Relaxed surfaces of HgAl2Se2 (R-3m)

Miller indices refer to the conventional cell with roughly a = 3.8 Å, c = 32.3 Å. A slab's termination, or an adsorbate's site, needn't be the most stable one. Unless it was free, the lattice is the bulk crystal's, which may come from another functional.

A (0001) slab (2 Al, 1 Hg and 2 Se atoms), relaxed in r2SCAN+rVV10:
5
Lattice="3.712 0 0 -1.856 3.2147 0 0 0 21.6717" pbc="T T F"
Se 0 0 7.07
Al 0 2.143 8.234
Hg 0 2.143 10.836
Al 0 2.143 13.438
Se 1.856 1.072 14.602
